Relaxed point defects in Cs3Na2CuAs2 (P63/mmc)

Each is one defect in a periodic cell, named by the atoms that it adds and removes. Nearby atoms may have rearranged, and its site needn't be the most stable one. Unless it was free, the lattice is the bulk crystal's, which may come from another functional.

Cu in place of one As atom (As11Cs18Cu7Na12, charge -2, atomic moments summing to 0.3 μB), relaxed in r2SCAN+rVV10:
48
Lattice="8.3369 4.8133 0 0 9.6266 0 0 0 20.3284" pbc="T T T"
Cs 0.03 3.196 1.045
Cs 2.851 8.014 1.025
Cs 5.605 12.785 1.024
As 0.051 6.399 2.691
As 5.602 6.391 2.693
As 2.819 11.213 2.693
Na 2.836 4.807 3.098
Na 0.042 9.587 3.095
Na 5.582 9.617 3.092
Cu 2.759 1.628 5.001
Cu 5.52 6.425 4.996
Cu 8.325 11.261 4.994
Cs 5.54 3.229 5.137
Cs 2.755 8.048 5.142
Cs 8.316 8.036 5.131
Na 2.721 4.876 7.237
Na 5.494 9.671 7.182
As 2.726 1.639 7.306
Na 8.255 4.845 7.254
As 5.47 6.446 7.3
As 8.279 11.304 7.297
Cs 8.227 8.095 9.143
Cs 5.426 3.169 9.222
Cs 2.751 8.163 9.223
Cs 5.372 6.361 11.082
Cs 8.27 11.441 11.092
Cs 2.595 1.714 11.346
Na 5.467 9.678 12.698
Cu 8.22 8.093 13.045
As 5.49 3.309 13.059
As 2.659 8.026 13.057
Na 8.283 4.781 13.321
Na 2.783 4.886 13.311
Cs 5.629 6.715 15.102
Cs 8.111 11.018 15.102
Cu 0.442 2.936 15.325
Cs 3.178 10.993 15.28
Cu 5.607 3.479 15.359
Cu 2.572 7.83 15.357
Na 2.817 4.787 17.046
Na 0.037 9.603 17.047
Na 5.626 9.583 17.467
As 0.022 3.194 17.599
As 2.829 7.961 17.65
As 5.63 12.819 17.651
Cs 2.774 1.608 19.248
Cs 5.611 6.339 19.274
Cs 0.091 6.413 19.269

Cu in place of one As atom (As11Cs18Cu7Na12, charge -1, atomic moments summing to 0.2 μB), loosely relaxed in r2SCAN+rVV10:
48
Lattice="8.3369 4.8133 0 0 9.6266 0 0 0 20.3284" pbc="T T T"
Cs 2.848 8.008 1.023
Cs 5.61 12.79 1.023
Cs 0.031 3.192 1.056
As 0.053 6.404 2.737
As 5.598 6.389 2.729
As 2.82 11.215 2.735
Na 2.839 4.808 3.091
Na 0.043 9.589 3.078
Na 5.582 9.618 3.082
Cu 2.741 1.639 5.042
Cu 5.523 6.402 5.033
Cu 0.007 6.453 5.042
Cs 5.542 3.202 5.097
Cs 8.297 8.046 5.076
Cs 2.778 8.058 5.1
Na 8.262 4.838 7.111
Na 2.726 4.875 7.076
Na 5.485 9.673 7.182
As 2.707 1.652 7.35
As 5.469 6.429 7.337
As 8.29 11.308 7.348
Cs 8.204 8.084 9.061
Cs 5.451 3.21 9.164
Cs 2.74 8.167 9.176
Cs 5.412 6.436 11.101
Cs 8.215 11.396 11.113
Cs 2.59 1.674 11.322
Na 5.445 9.694 12.72
As 5.465 3.387 13.006
As 2.599 7.975 12.995
Cu 8.197 8.083 13.079
Na 8.306 14.383 13.41
Na 2.811 4.872 13.468
Cs 5.646 6.741 15.119
Cs 8.097 11.017 15.141
Cu 5.608 3.5 15.315
Cu 2.568 7.821 15.307
Cs 3.194 10.99 15.279
Cu 0.449 2.95 15.369
Na 2.839 4.794 17.087
Na 0.044 9.587 17.086
Na 5.634 9.574 17.482
As 0.025 3.188 17.632
As 2.837 7.951 17.599
As 5.64 12.818 17.605
Cs 5.613 6.332 19.285
Cs 0.097 6.412 19.28
Cs 2.78 11.225 19.258

One interstitial Cs atom (As28Cs43Cu14Na28, charge +1), relaxed in r2SCAN+rVV10:
113
Lattice="11.1159 9.6266 0 -2.779 14.44 0 0 0 20.3284" pbc="T T T"
Cs -0.001 3.434 1.122
Cs 8.147 7.903 1.127
Cs 2.788 8.02 1.059
Cs 0.214 12.719 1.112
Cs 5.539 12.851 1.079
Cs 8.344 17.606 1.076
Cs 2.824 17.665 1.071
As 8.402 11.197 2.698
As -0.058 16.002 2.674
As 8.34 20.924 2.682
As 5.506 6.372 2.813
As 0 6.485 2.817
As 2.852 11.2 2.815
As 5.562 16.042 2.78
Na 2.788 4.807 3.132
Na 0.003 9.619 3.129
Na 5.561 9.629 3.125
Na 2.815 14.443 3.13
Na 8.328 14.464 3.135
Na 5.549 19.223 3.138
Na -2.773 14.437 3.437
Cu 8.401 11.194 5.016
Cu -0.057 16.012 4.99
Cu 8.346 20.931 4.999
Cs 0.002 3.264 5.121
Cu 5.527 6.377 5.119
Cu -0.016 6.473 5.123
Cs 2.782 8.023 5.095
Cs 8.292 7.995 5.124
Cu 2.844 11.223 5.121
Cs 0.052 12.806 5.116
Cs 5.622 12.821 5.106
Cu 5.563 16.045 5.087
Cs 2.744 17.611 5.091
Cs 8.323 17.706 5.099
Na 2.817 14.426 7.049
Na 2.8 4.835 7.076
Na 0.015 9.6 7.086
Na 5.532 9.629 7.085
Na -2.777 14.439 7.099
Na 8.341 14.461 7.083
Na 5.545 19.226 7.069
As 8.35 11.219 7.335
As -0.004 16.038 7.312
As 8.344 20.868 7.32
As 0 6.421 7.429
As 5.561 6.408 7.425
As 2.79 11.228 7.426
As 5.566 16.041 7.394
Cs 0.007 3.194 9.124
Cs 2.786 8.018 9.145
Cs 8.35 8.025 9.123
Cs 0 12.842 9.115
Cs 5.581 12.824 9.133
Cs 2.764 17.635 9.123
Cs 8.337 17.673 9.127
Cs 0.004 6.39 11.2
Cs 5.587 6.427 11.196
Cs 2.763 11.242 11.195
Cs 8.352 11.227 11.21
Cs -0.003 16.035 11.205
Cs 5.561 16.044 11.18
Cs 8.342 20.869 11.205
As 2.785 8.021 12.918
As 5.553 12.835 12.889
As 8.347 17.643 12.89
As 2.787 17.654 12.887
As 0.006 3.197 12.992
As 8.355 8.026 12.993
As -0.004 12.843 12.982
Na 2.807 4.833 13.239
Na 0.01 9.597 13.24
Na 5.537 9.637 13.241
Na -2.777 14.439 13.223
Na 2.81 14.437 13.236
Na 8.325 14.467 13.24
Na 5.543 19.23 13.236
Cs 0.033 6.357 15.21
Cs 5.611 6.453 15.208
Cu 2.793 8.016 15.226
Cs 2.731 11.238 15.203
Cs 8.3 11.259 15.186
Cu 5.508 12.84 15.195
Cs 5.57 16.044 15.212
Cs 0.057 16.068 15.186
Cu 8.371 17.589 15.197
Cu 2.822 17.687 15.194
Cs 8.35 20.799 15.182
Cu 0.007 3.132 15.312
Cu 8.412 8.054 15.314
Cu -0.049 12.867 15.302
Na -2.775 14.441 16.888
Na 2.799 4.838 17.188
Na 0.034 9.606 17.189
Na 5.544 9.615 17.181
Na 2.802 14.435 17.184
Na 8.347 14.449 17.203
Na 5.566 19.245 17.197
As 2.797 8.019 17.532
As 5.507 12.859 17.501
As 8.362 17.575 17.503
As 2.85 17.691 17.5
As 0.013 3.138 17.631
As 8.414 8.055 17.632
As -0.043 12.866 17.62
Cs 5.534 6.403 19.24
Cs 0.018 6.458 19.237
Cs 2.828 11.208 19.237
Cs 8.143 11.343 19.205
Cs 0.205 16.161 19.183
Cs 8.356 20.622 19.193
Cs 5.568 16.04 19.26
Cs -2.762 14.445 20.326

One Cu vacancy (As28Cs42Cu13Na28, charge -1), relaxed in r2SCAN+rVV10:
111
Lattice="11.1159 9.6266 0 -2.779 14.44 0 0 0 20.3284" pbc="T T T"
Cs 2.772 8.03 1.017
Cs 8.352 8.027 1.023
Cs 0.007 12.83 1.017
Cs 5.552 12.828 1.018
Cs 8.328 17.636 1.021
Cs 2.772 17.658 1.016
Cs -0.003 3.208 1.135
As 0 6.449 2.78
As 5.563 6.419 2.768
As 2.78 11.227 2.769
As 8.309 11.216 2.78
As 0.028 16.027 2.779
As 5.552 16.043 2.769
As 8.335 20.851 2.77
Na 2.784 4.825 3.09
Na 0.006 9.617 3.092
Na 5.565 9.628 3.084
Na -2.773 14.434 3.101
Na 2.774 14.439 3.076
Na 8.319 14.436 3.098
Na 5.553 19.255 3.084
Cs 0.001 3.214 5.082
Cu 0.004 6.446 5.082
Cu 5.564 6.414 5.082
Cs 2.789 8.021 5.082
Cs 8.334 8.026 5.082
Cu 2.779 11.229 5.082
Cu 8.321 11.227 5.082
Cs -0.002 12.829 5.082
Cs 5.551 12.837 5.082
Cu 0.017 16.033 5.082
Cu 5.562 16.045 5.082
Cs 2.783 17.642 5.082
Cs 8.335 17.653 5.083
Cu 8.335 20.861 5.082
Na 2.784 4.826 7.074
Na 0.006 9.617 7.073
Na 5.567 9.63 7.083
Na -2.773 14.433 7.063
Na 2.773 14.44 7.089
Na 8.321 14.436 7.066
Na 5.555 19.254 7.081
As -0.001 6.449 7.385
As 5.563 6.419 7.395
As 2.78 11.227 7.394
As 8.31 11.216 7.385
As 0.027 16.028 7.384
As 5.552 16.043 7.395
As 8.336 20.851 7.395
Cs -0.002 3.208 9.031
Cs 2.772 8.029 9.148
Cs 8.354 8.027 9.142
Cs 0.006 12.831 9.148
Cs 5.553 12.828 9.146
Cs 8.329 17.637 9.143
Cs 2.773 17.658 9.149
Cs -0.013 6.412 11.158
Cs 5.573 6.466 11.238
Cs 8.346 11.227 11.156
Cs 5.507 16.039 11.243
Cs -0.008 16.058 11.159
Cs 8.368 20.811 11.239
Cs 2.779 11.23 11.292
As -0.008 3.212 12.663
As 2.766 8.002 12.943
As 8.362 8.032 12.939
As 5.581 12.84 12.943
As -0.019 12.859 12.942
As 8.325 17.624 12.939
As 2.75 17.673 12.939
Na 0.005 0.008 13.049
Na 2.76 4.825 13.052
Na 8.33 14.435 13.051
Na 2.593 14.544 13.348
Na 5.55 19.257 13.295
Na -0.003 9.427 13.352
Na 5.74 9.738 13.356
Cs -0.037 5.863 15.247
Cs 5.494 6.415 15.246
Cu 2.599 7.963 15.246
Cu 8.301 8.127 15.246
Cs 2.777 11.23 15.246
Cs 8.832 11.487 15.247
Cu 5.691 12.709 15.247
Cu 0.034 13.014 15.246
Cs 5.583 15.992 15.246
Cs -0.475 16.348 15.246
Cu 2.693 17.566 15.246
Cu 8.438 17.62 15.246
Cs 8.365 20.905 15.246
Na -0.005 9.425 17.144
Na 5.74 9.739 17.137
Na 2.593 14.545 17.144
Na 5.551 19.257 17.197
Na 0.007 0.01 17.442
Na 2.757 4.825 17.44
Na 8.323 14.433 17.44
As 2.765 8.002 17.549
As 5.578 12.84 17.55
As -0.018 12.858 17.55
As 8.363 8.033 17.553
As 8.324 17.621 17.553
As 2.749 17.674 17.553
As -0.009 3.214 17.831
Cs 2.78 11.23 19.2
Cs -0.013 6.413 19.335
Cs 5.573 6.466 19.254
Cs 8.345 11.228 19.337
Cs 5.505 16.038 19.251
Cs -0.007 16.057 19.333
Cs 8.368 20.813 19.256
